Relaxed structures from a DFT study of cyclo[CH2CHCHCHCHCH] adsorbed on Rh(111)

They can include metastable forms and reference structures, such as a clean host or a free molecule. Learned potentials proposed many of the starting structures, and made any amorphous part.

A slab (C6H7Rh64), relaxed in rev-vdW-DF2 with the first 32 atoms held:
77
Lattice="10.7803 0 0 -5.3901 9.336 0 0 0 22.5" pbc="T T F"
Rh 0 1.556 6
Rh 2.695 1.556 6
Rh 5.39 1.556 6
Rh 8.085 1.556 6
Rh -1.347 3.89 6
Rh 1.347 3.89 6
Rh 4.043 3.89 6
Rh 6.738 3.89 6
Rh -2.695 6.224 6
Rh 0 6.224 6
Rh 2.695 6.224 6
Rh 5.39 6.224 6
Rh -4.043 8.558 6
Rh -1.348 8.558 6
Rh 1.348 8.558 6
Rh 4.043 8.558 6
Rh 1.347 0.778 8.2
Rh 4.043 0.778 8.2
Rh 6.738 0.778 8.2
Rh 9.433 0.778 8.2
Rh 0 3.112 8.2
Rh 2.695 3.112 8.2
Rh 5.39 3.112 8.2
Rh 8.085 3.112 8.2
Rh -1.347 5.446 8.2
Rh 1.347 5.446 8.2
Rh 4.043 5.446 8.2
Rh 6.738 5.446 8.2
Rh -2.695 7.78 8.2
Rh 0 7.78 8.2
Rh 2.695 7.78 8.2
Rh 5.39 7.78 8.2
Rh 2.692 0.007 10.356
Rh 5.387 0.011 10.371
Rh 8.074 0.021 10.372
Rh 10.769 0.007 10.361
Rh 1.343 2.337 10.365
Rh 4.064 2.328 10.389
Rh 6.729 2.339 10.398
Rh 9.409 2.333 10.372
Rh -0.017 4.663 10.365
Rh 2.705 4.662 10.369
Rh 5.406 4.653 10.389
Rh 8.074 4.665 10.371
Rh -1.354 7.006 10.358
Rh 1.343 7.019 10.365
Rh 4.038 7.004 10.365
Rh 6.73 7.002 10.356
Rh -0.003 1.557 12.526
Rh 2.657 1.554 12.523
Rh -1.33 3.916 12.52
Rh 1.331 3.898 12.529
Rh 4.003 3.913 12.529
Rh -0.007 6.228 12.525
Rh 2.68 6.234 12.529
Rh -2.704 6.252 12.518
Rh 5.373 6.257 12.523
Rh 1.334 8.53 12.52
Rh -4.055 8.565 12.524
Rh -1.376 8.551 12.518
Rh 4.04 8.56 12.526
Rh 8.084 1.557 12.601
Rh 5.342 1.542 12.696
Rh 6.726 3.939 12.696
C 6.339 1.126 14.685
C 7.621 1.824 14.656
C 7.584 3.283 14.685
C 5.099 1.826 14.801
H 4.197 3.801 14.805
C 6.358 4.007 14.801
H 6.361 0.052 14.908
H 8.526 3.8 14.909
H 4.234 1.247 15.14
H 8.473 1.331 15.14
H 6.427 5.045 15.14
C 5.103 3.278 15.208
H 4.982 3.347 16.313

A slab (C6H7Rh64), relaxed in rev-vdW-DF2 with the first 32 atoms held:
77
Lattice="10.7803 0 0 -5.3901 9.336 0 0 0 22.5" pbc="T T F"
Rh 0 1.556 6
Rh 2.695 1.556 6
Rh 5.39 1.556 6
Rh 8.085 1.556 6
Rh -1.347 3.89 6
Rh 1.347 3.89 6
Rh 4.043 3.89 6
Rh 6.738 3.89 6
Rh -2.695 6.224 6
Rh 0 6.224 6
Rh 2.695 6.224 6
Rh 5.39 6.224 6
Rh -4.043 8.558 6
Rh -1.348 8.558 6
Rh 1.348 8.558 6
Rh 4.043 8.558 6
Rh 1.347 0.778 8.2
Rh 4.043 0.778 8.2
Rh 6.738 0.778 8.2
Rh 9.433 0.778 8.2
Rh 0 3.112 8.2
Rh 2.695 3.112 8.2
Rh 5.39 3.112 8.2
Rh 8.085 3.112 8.2
Rh -1.347 5.446 8.2
Rh 1.347 5.446 8.2
Rh 4.043 5.446 8.2
Rh 6.738 5.446 8.2
Rh -2.695 7.78 8.2
Rh 0 7.78 8.2
Rh 2.695 7.78 8.2
Rh 5.39 7.78 8.2
Rh 1.341 2.33 10.36
Rh 4.037 2.339 10.363
Rh 9.426 2.34 10.365
Rh 6.731 2.353 10.371
Rh -2.705 4.698 10.39
Rh -0.01 4.671 10.356
Rh 2.694 4.671 10.357
Rh 5.391 4.697 10.389
Rh -1.362 7.001 10.37
Rh 1.342 7.004 10.358
Rh 4.047 7.002 10.37
Rh 6.731 7.002 10.399
Rh -5.383 9.324 10.373
Rh -2.712 9.325 10.374
Rh -0.017 9.333 10.366
Rh 2.703 9.332 10.365
Rh -0.009 1.57 12.526
Rh 2.684 1.567 12.526
Rh 5.381 1.554 12.529
Rh 8.077 1.555 12.528
Rh -1.336 3.874 12.524
Rh 1.341 3.888 12.524
Rh 4.017 3.874 12.521
Rh 6.73 3.867 12.528
Rh 0.014 6.218 12.519
Rh 2.661 6.219 12.518
Rh -1.324 8.572 12.517
Rh 1.336 8.567 12.525
Rh 3.995 8.577 12.521
Rh -4.052 8.568 12.6
Rh -2.663 6.206 12.698
Rh 5.34 6.211 12.696
C -2.822 7.276 14.688
C 5.468 7.267 14.687
C -4.069 8.033 14.655
H 6.724 4.079 14.79
C 5.459 5.844 14.801
C -2.802 5.853 14.805
H -1.906 7.836 14.912
H 4.547 7.821 14.908
H -1.868 5.397 15.148
H 4.527 5.379 15.136
H -4.073 9.017 15.14
C 6.72 5.122 15.202
H 6.719 4.969 16.305

A slab (C6H7Rh64), relaxed in rev-vdW-DF2 with the first 32 atoms held:
77
Lattice="10.7803 0 0 -5.3901 9.336 0 0 0 22.5" pbc="T T F"
Rh 0 1.556 6
Rh 2.695 1.556 6
Rh 5.39 1.556 6
Rh 8.085 1.556 6
Rh -1.347 3.89 6
Rh 1.347 3.89 6
Rh 4.043 3.89 6
Rh 6.738 3.89 6
Rh -2.695 6.224 6
Rh 0 6.224 6
Rh 2.695 6.224 6
Rh 5.39 6.224 6
Rh -4.043 8.558 6
Rh -1.348 8.558 6
Rh 1.348 8.558 6
Rh 4.043 8.558 6
Rh 1.347 0.778 8.2
Rh 4.043 0.778 8.2
Rh 6.738 0.778 8.2
Rh 9.433 0.778 8.2
Rh 0 3.112 8.2
Rh 2.695 3.112 8.2
Rh 5.39 3.112 8.2
Rh 8.085 3.112 8.2
Rh -1.347 5.446 8.2
Rh 1.347 5.446 8.2
Rh 4.043 5.446 8.2
Rh 6.738 5.446 8.2
Rh -2.695 7.78 8.2
Rh 0 7.78 8.2
Rh 2.695 7.78 8.2
Rh 5.39 7.78 8.2
Rh -1.354 2.345 10.345
Rh 1.347 2.338 10.348
Rh 2.699 0.014 10.384
Rh 5.376 0.009 10.389
Rh 8.074 0 10.354
Rh 4.048 2.331 10.389
Rh 6.727 2.334 10.365
Rh -0.002 4.684 10.355
Rh 2.707 4.654 10.38
Rh 5.373 4.656 10.375
Rh 8.074 4.68 10.363
Rh -1.353 7.046 10.409
Rh 1.341 7.007 10.367
Rh 4.037 6.994 10.363
Rh 6.732 6.999 10.361
Rh -5.389 9.335 10.358
Rh -0.049 1.561 12.513
Rh 2.601 1.564 12.524
Rh 8.137 1.564 12.5
Rh -1.355 3.912 12.521
Rh 1.302 3.922 12.512
Rh 6.763 3.917 12.517
Rh -2.706 6.237 12.534
Rh -0.009 6.23 12.534
Rh 2.699 6.199 12.535
Rh 5.361 6.202 12.533
Rh -4.086 8.521 12.519
Rh 1.384 8.514 12.515
Rh 4.041 8.547 12.521
Rh 5.514 1.547 12.637
Rh 4.011 3.813 12.711
Rh -1.371 8.606 12.795
H 1.938 1.853 14.186
C 3.981 2.727 14.648
C 3.354 0.179 14.727
C 5.728 0.883 14.696
C 5.359 2.269 14.689
C 2.936 1.634 14.813
C -0.662 9.157 14.787
H 6.752 0.632 14.987
H 6.125 3.001 14.966
H -2.771 8.816 15.137
H 3.766 3.64 15.222
H -0.36 8.21 15.243
H 2.392 1.777 15.771
